Relaxed structures: amorphous SiO2/HfO2 with an oxide layer of 50% Tm and 50% W

Each slab has the added oxide between SiO2 below and HfO2 above. Learned potentials melted, quenched and relaxed it. DFT then relaxed only its middle, for up to 12 steps.

A slab (Hf24O114Si24Tm4W4), relaxed in r2SCAN:
170
Lattice="10.5 0 0 0 10.5 0 0 0 30" pbc="T T F"
O 8.124 0.929 5.208
O 9.106 3.44 5.409
O 7.974 6.078 5.352
O 7.489 8.835 5.426
O 5.513 0.102 5.522
O 0.269 1.223 5.481
Si 9.298 1.867 5.847
Si 7.098 10.354 5.87
O 2.879 0.58 6.021
O 4.642 2.486 6.113
Si 8.251 4.642 6.131
O 5.643 7.14 6.146
Si 7.268 7.373 6.106
O 6.774 4.021 6.331
O 1.047 9.253 6.285
Si 1.318 0.357 6.401
Si 4.408 0.924 6.405
O 4.247 4.987 6.368
O 2.831 7.26 6.465
Si 5.257 3.793 6.8
Si 4.265 6.544 6.788
Si 1.547 7.996 7.191
O 7.22 0.104 7.482
O 9.171 1.807 7.467
O 9.016 5.047 7.52
O 0.276 7.023 7.474
O 8.074 7.434 7.539
O 1.049 0.831 7.938
O 4.71 0.629 7.995
Si 9.333 6.546 8.094
O 5.75 8.758 8.299
O 5.366 3.629 8.412
O 4.401 6.579 8.41
Si 6.03 10.327 8.536
Si 10.263 1.562 8.619
O 2.059 8.61 8.599
O 2.837 3.448 8.972
O 0.213 2.972 9.233
Si 5.05 7.724 9.356
Si 4.344 3.491 9.658
O 9.509 6.718 9.691
Si 1.506 3.686 9.848
O 1.187 5.263 9.764
O 9.86 0.589 9.881
O 6.362 0.224 10.046
Si 2.285 8.689 10.167
O 6.281 7.23 10.257
O 3.87 8.368 10.323
O 4.612 2.129 10.46
Si 0.308 6.318 10.557
O 4.508 4.695 10.733
O 1.645 10.035 10.801
O 1.337 7.547 10.922
Si 0.117 0.039 11.226
Si 5.572 1.072 11.205
O 1.757 3.247 11.379
O 7.797 5.576 11.631
Si 6.764 6.808 11.73
O 4.594 0.019 11.978
O 10.362 5.841 12.047
O 9.814 9.373 12.005
O 6.582 1.725 12.239
O 0.31 1.256 12.295
Si 4.359 5.21 12.282
O 2.921 5.825 12.538
O 7.536 8.06 12.465
O 5.46 6.4 12.561
Si 1.485 2.315 12.668
Si 8.946 5.111 12.689
O 8.988 3.527 12.794
O 2.82 1.477 13.017
Tm 1.552 7.161 13.232
O 4.706 4.074 13.39
O 2.841 8.917 13.466
W 8.762 8.819 13.643
W 3.723 10.435 13.656
Tm 7.813 2.142 13.764
O 1.079 3.219 13.938
O 8.442 0.048 13.981
O 8.772 5.817 14.099
O 10.299 8.133 14.302
O 5.365 10.167 14.394
O 1.221 5.793 14.787
Si 1.418 4.226 15.16
O 7.861 8.317 15.164
O 3.088 0.462 15.316
O 6.52 3.075 15.424
Hf 4.772 4.298 15.354
O 2.86 3.897 15.81
Tm 9.735 6.152 15.921
O 5.185 6.036 15.994
Tm 6.586 9.777 16.023
O 0.357 4.139 16.396
O 7.713 1.123 16.492
O 5.115 0.882 16.962
O 8.008 5.876 16.998
W 6.371 2.156 17.127
O 1.821 9.37 17.227
Hf 2.873 0.682 17.28
O 1.251 1.703 17.296
O 4.931 3.46 17.265
O 5.574 8.547 17.394
Hf 6.368 6.603 17.484
O 10.265 7.584 17.52
Hf 1.326 3.475 18.221
W 0.779 8.636 18.463
O 6.689 2.68 18.842
O 10.336 4.713 18.803
O 3.151 2.212 18.899
O 5.913 5.273 18.931
O 2.893 4.823 19.046
O 3.522 10.143 19
O 6.587 0.111 19.135
O 10.236 9.92 19.142
Hf 4.62 3.709 19.336
O 6.909 7.662 19.442
Hf 5.323 9.094 19.386
O 1.706 7.621 19.64
O 0.61 2.532 19.973
O 4.508 7.443 20.381
Hf 3.296 0.917 20.6
Hf 6.857 1.35 20.641
O 8.645 2.422 20.622
Hf 9.896 4.192 20.562
Hf 2.882 6.175 20.608
Hf 10.07 0.864 20.671
O 4.929 2.283 20.744
Hf 6.407 6.222 20.659
O 1.433 0.111 21.128
O 4.658 4.989 21.106
O 8.144 5.158 21.081
O 1.234 5.057 21.2
O 4.861 10.237 21.16
O 8.311 10.448 21.188
O 3.039 1.087 22.785
O 6.54 1.087 22.787
O 10.04 1.08 22.788
O 3.04 6.338 22.79
O 6.539 6.339 22.792
O 10.043 6.329 22.792
O 3.041 3.812 22.986
O 6.543 3.813 22.98
O 10.042 3.804 22.983
O 3.041 9.06 22.987
O 6.539 9.06 22.986
O 10.04 9.053 22.974
Hf 1.29 4.925 23.275
Hf 4.792 4.929 23.271
Hf 8.294 4.927 23.274
Hf 1.289 10.174 23.267
Hf 4.79 10.177 23.273
Hf 8.291 10.176 23.268
Hf 3.039 2.339 24.371
Hf 6.54 2.343 24.369
Hf 10.04 2.336 24.373
Hf 3.039 7.589 24.376
Hf 6.54 7.592 24.377
Hf 10.04 7.591 24.372
O 1.289 1.044 24.739
O 4.787 1.049 24.742
O 8.289 1.046 24.74
O 1.293 6.296 24.746
O 4.788 6.298 24.745
O 8.29 6.298 24.745
O 1.288 3.486 24.803
O 4.793 3.489 24.795
O 8.29 3.488 24.8
O 1.285 8.739 24.798
O 4.79 8.74 24.804
O 8.294 8.741 24.796

A slab (Hf24O114Si24Tm4W4), relaxed in r2SCAN:
170
Lattice="10.5 0 0 0 10.5 0 0 0 30" pbc="T T F"
O 7.371 4.934 5.31
O 4.651 5.591 5.282
O 2.756 3.813 5.518
O 6.246 7.569 5.496
O 1.428 1.684 5.557
O 9.384 2.866 5.551
O 9.777 0.232 5.821
Si 6.162 5.963 5.799
O 4.251 1.66 5.984
Si 10.389 1.69 6.125
Si 8.045 3.649 6.138
Si 3.29 5.213 6.1
O 2.093 6.323 6.113
O 6.211 10.37 6.122
Si 2.782 2.344 6.206
O 6.855 2.518 6.161
O 8.3 8.687 6.27
Si 6.706 8.83 6.442
O 0.492 8.458 6.46
Si 5.757 1.38 6.597
Si 9.676 9.382 6.705
Si 1.117 7.121 7.151
O 6.214 5.723 7.404
O 8.59 4.231 7.578
O 3.717 4.89 7.63
O 10.267 6.33 7.637
O 10.495 1.789 7.757
O 2.528 2.356 7.824
O 6.161 8.542 7.939
O 5.701 1.542 8.21
O 9.468 9.701 8.276
O 0.676 4.146 8.442
Si 9.78 4.975 8.403
Si 5.046 5.304 8.436
O 2.06 7.514 8.422
Si 1.121 2.605 8.598
O 5.536 4.007 9.207
Si 5.471 2.452 9.518
O 5.246 6.597 9.468
Si 6.071 8.043 9.476
Si 9.154 9.024 9.74
O 9.305 5.2 9.923
Si 1.422 7.436 9.934
O 7.68 8.266 9.905
O 1.457 1.84 9.99
O 10.416 8.037 9.99
O 4.102 2.218 10.32
O 1.267 5.933 10.493
O 5.098 8.943 10.457
O 6.709 2.255 10.606
O 2.477 8.224 10.815
O 9.325 10.174 10.876
Si 2.752 1.609 10.961
Si 10.399 5.304 11.161
O 3.183 0.101 11.324
Si 3.725 9.067 11.35
O 0.252 3.787 11.582
O 2.303 2.381 12.315
W 6.73 3.066 12.29
O 5.82 4.493 12.267
Si 9.398 0.076 12.441
O 9.866 6.172 12.36
O 10.242 1.46 12.694
Si 0.753 2.767 12.723
O 7.793 0.177 12.828
O 3.925 8.588 12.876
O 8.302 3.39 12.957
O 10.14 9.53 13.428
O 5.902 1.861 13.471
O 2.827 6.17 13.819
Tm 10.272 7.32 14.003
Si 3.243 7.683 14.076
Si 6.986 0.667 14.155
O 0.689 3.412 14.214
O 2.276 0.646 14.337
O 1.816 8.38 14.57
O 8.184 7.178 14.813
O 5.772 10.326 14.821
Hf 4.059 1.143 14.852
O 8.062 1.342 15.081
O 3.948 3.101 15.171
O 4.438 7.787 15.228
Hf 0.818 10.15 15.184
Tm 9.252 3.012 15.281
O 7.185 4.032 15.371
Tm 2.297 4.74 15.367
O 0.476 6.104 15.666
O 9.921 8.657 15.903
O 4.625 5.293 15.994
O 10.464 1.212 16.192
W 5.631 3.722 16.162
O 5.736 1.856 16.379
W 8.099 7.8 16.471
O 3.751 0.255 16.577
O 7.42 9.447 16.736
O 2.756 6.956 16.893
O 6.56 6.923 16.966
W 4.543 7.061 16.976
Hf 0.809 7.539 17.037
O 1.531 9.525 17.029
Hf 5.684 10.483 17.23
O 2.113 4.376 17.426
O 9.682 3.161 17.514
O 9.262 7.054 17.69
Si 10.174 1.597 17.764
O 4.748 8.697 17.753
O 5.992 3.968 17.85
O 9.005 0.778 18.521
Hf 2.708 10.428 18.491
O 1.132 1.345 18.589
O 4.461 5.982 18.59
Tm 9.905 4.989 18.81
O 0.995 6.514 18.791
O 4.746 0.671 18.858
O 7.951 5.588 19.248
Hf 2.588 4.903 19.257
Hf 6.092 5.126 19.647
O 2.187 8.949 19.559
O 7.488 8.886 19.593
O 0.829 3.922 19.947
O 3.411 3.262 19.968
Hf 8.484 10.464 20.306
O 6.103 3.44 20.498
Hf 8.254 7.312 20.531
Hf 4.92 1.882 20.557
Hf 1.323 2.132 20.608
Hf 1.116 7.605 20.603
O 9.823 8.807 20.615
O 2.95 0.92 20.865
O 2.626 6.207 20.881
O 9.999 6.22 20.907
O 6.647 0.77 20.958
O 10.157 1.061 20.994
O 6.473 6.428 21.068
O 8.268 2.209 22.65
O 1.265 2.207 22.658
O 4.76 2.206 22.652
O 1.265 7.456 22.654
O 4.763 7.457 22.654
O 8.266 7.46 22.652
O 1.263 4.934 22.848
O 4.76 4.935 22.843
O 8.262 4.937 22.845
O 1.266 10.182 22.846
O 4.761 10.185 22.85
O 8.265 10.189 22.846
Hf 3.013 0.803 23.143
Hf 6.513 0.802 23.137
Hf 10.016 0.805 23.139
Hf 3.012 6.054 23.139
Hf 6.512 6.054 23.137
Hf 10.012 6.054 23.138
Hf 1.263 3.469 24.24
Hf 4.761 3.468 24.233
Hf 8.263 3.467 24.233
Hf 1.263 8.719 24.237
Hf 4.763 8.718 24.238
Hf 8.264 8.721 24.234
O 3.014 2.18 24.612
O 6.514 2.179 24.603
O 10.013 2.179 24.609
O 3.013 7.429 24.609
O 6.514 7.429 24.606
O 10.014 7.431 24.606
O 3.013 4.621 24.665
O 6.51 4.618 24.659
O 10.01 4.62 24.663
O 3.012 9.87 24.67
O 6.513 9.87 24.663
O 10.014 9.872 24.664

A slab (Hf24O114Si24Tm4W4), relaxed in r2SCAN:
170
Lattice="10.5 0 0 0 10.5 0 0 0 30" pbc="T T F"
O 0.847 8.879 5.149
O 0.932 1.259 5.365
O 0.265 6.257 5.476
O 2.784 7.264 5.492
Si 1.23 7.497 5.919
Si 0.783 10.255 6
O 1.045 3.868 6.07
O 8.918 4.305 6.138
O 5.348 8.243 6.101
O 4.71 5.647 6.229
Si 4.135 7.156 6.348
Si 10.377 4.962 6.383
Si 1.398 2.364 6.494
O 9.794 10.191 6.597
O 8.168 1.87 6.72
O 2.973 2.084 6.795
O 4.761 0.127 6.886
O 6.418 3.913 6.916
O 2.071 10.156 7.019
Si 7.937 3.423 7.093
O 7.31 9.97 7.101
Si 5.804 9.42 7.17
Si 8.584 0.428 7.344
Si 3.33 0.616 7.425
Si 5.347 4.935 7.545
O 1.03 7.616 7.549
O 0.608 2.029 7.875
O 10.328 5.417 7.945
O 3.703 7.353 7.907
O 4.253 4.157 8.454
O 5.888 6.121 8.567
O 8.192 3.64 8.667
Si 0.256 6.779 8.714
O 5.713 8.797 8.673
O 9.165 0.664 8.865
O 3.46 0.611 9.032
Si 4.938 7.411 8.964
Si 0.032 1.432 9.269
O 9.458 7.609 9.281
Si 3.93 3.854 10.014
O 1.245 6.484 9.969
O 1.146 0.64 10.118
Si 8.958 3.739 10.065
O 10.121 2.655 10.224
O 2.815 2.734 10.253
Si 2.702 1.096 10.386
O 4.497 7.499 10.497
O 9.46 5.133 10.592
O 5.343 3.514 10.736
O 3.383 5.154 10.796
Si 9.056 8.165 10.795
O 8.352 9.592 10.854
O 7.888 3.372 11.297
Si 3.812 6.502 11.536
Si 0.963 6.948 11.487
O 0.08 8.28 11.474
O 3.276 0.628 11.801
Si 6.398 2.978 11.803
O 8.223 7.19 11.79
O 6.161 1.417 12.056
O 2.456 7.198 12.167
Tm 8.724 5.326 12.5
Tm 7.677 10.442 12.552
O 0.407 5.982 12.717
O 4.788 6.197 12.754
O 6.411 3.847 13.225
O 9.344 1.054 13.339
Tm 4.477 0.679 13.539
O 5.848 9.53 13.504
O 9.469 3.838 14.021
Si 4.777 6.426 14.364
Hf 1.481 6.738 14.365
O 8.143 9.026 14.389
O 0.296 8.275 14.476
O 6.292 1.601 14.579
W 9.919 2.212 14.563
O 6.192 7.162 14.656
Si 6.53 8.723 14.735
O 1.171 2.034 14.846
O 3.971 2.622 14.823
O 3.397 7.145 14.779
W 5.679 3.268 14.944
O 4.897 5.01 15.083
Si 9.425 8.511 15.307
O 4.031 0.227 15.802
O 0.884 5.623 15.785
O 8.941 7.172 16.029
O 9.09 1.876 16.08
O 6.141 9.242 16.183
O 9.777 9.679 16.37
Tm 2.609 1.849 16.513
O 6.488 3.444 16.501
W 5.315 0.166 17.201
Hf 9.982 5.918 17.208
O 6.912 0.92 17.348
O 8.966 4.325 17.293
O 1.484 0.209 17.466
Si 0.366 9.527 17.549
O 0.952 8.013 17.665
Hf 8.059 2.631 17.773
O 4.395 1.668 17.949
O 1.508 2.797 18.091
O 4.972 9.66 18.613
O 0.633 5.715 18.93
O 8.718 6.598 18.902
O 5.974 6.358 18.978
O 10.225 9.843 19.006
O 9.546 2.114 19.103
O 7.538 9.093 19.121
O 3.939 4.27 19.19
Hf 1.232 1.027 19.462
O 6.896 2.615 19.463
Hf 1.952 4.059 19.605
Hf 1.738 7.543 19.562
W 7.234 7.459 19.667
O 3.695 7.702 19.651
O 2.359 9.822 20.01
Hf 4.904 2.586 20.077
O 2.645 2.226 20.305
Hf 4.509 5.882 20.445
O 2.506 5.844 20.521
Hf 4.258 9.478 20.557
Hf 9.684 5.77 20.659
Hf 9.149 9.657 20.748
Hf 8.645 2.457 20.84
O 8.306 4.449 20.805
O 5.149 0.734 20.925
O 0.401 7.7 21.022
O 7.956 0.593 21.104
O 0.128 0.696 21.122
O 0.445 4.155 21.066
O 5.739 7.776 21.052
O 5.482 4.206 21.153
O 8.322 7.594 21.162
O 4.384 2.461 22.742
O 9.631 2.459 22.739
O 4.379 5.953 22.744
O 9.628 5.953 22.746
O 9.63 9.45 22.744
O 4.382 9.452 22.745
O 1.656 2.455 22.939
O 6.908 2.454 22.934
O 1.654 5.954 22.948
O 6.905 5.953 22.941
O 1.656 9.452 22.942
O 6.906 9.453 22.939
Hf 0.544 0.704 23.226
Hf 5.794 0.704 23.228
Hf 0.541 4.204 23.231
Hf 5.79 4.203 23.227
Hf 0.541 7.703 23.234
Hf 5.791 7.701 23.228
Hf 3.128 2.454 24.326
Hf 8.378 2.454 24.323
Hf 3.127 5.952 24.331
Hf 8.376 5.952 24.329
Hf 3.127 9.452 24.329
Hf 8.376 9.452 24.327
O 4.422 0.706 24.698
O 9.67 0.706 24.693
O 4.419 4.203 24.701
O 9.67 4.202 24.703
O 4.419 7.703 24.699
O 9.668 7.703 24.704
O 1.981 0.705 24.752
O 7.231 0.706 24.752
O 1.979 4.202 24.758
O 7.229 4.202 24.752
O 1.978 7.706 24.762
O 7.228 7.704 24.755
